Relaxed structures: Ag2MnF6

In Ag2MnF6, every Ag atom was replaced by Na, Cu or Au. Each began in the structure of Ag2MnF6, and the atoms and the lattice relaxed within its symmetry.

Na2MnF6 (C2/m), held on the lattice of Ag2MnF6, spin-polarized, relaxed in PBEsol:
{"group": "C2/m", "cell": {"a": 5.451, "b": 9.188, "c": 4.846, "beta": 91.53}, "sites": [["F", "4i", 0.2311, 0.5, 0.7162], ["F", "8j", 0.1396, 0.1395, 0.7208], ["Mn", "2c", 0, 0, 0.5], ["Na", "4g", 0, 0.3318, 0]]}
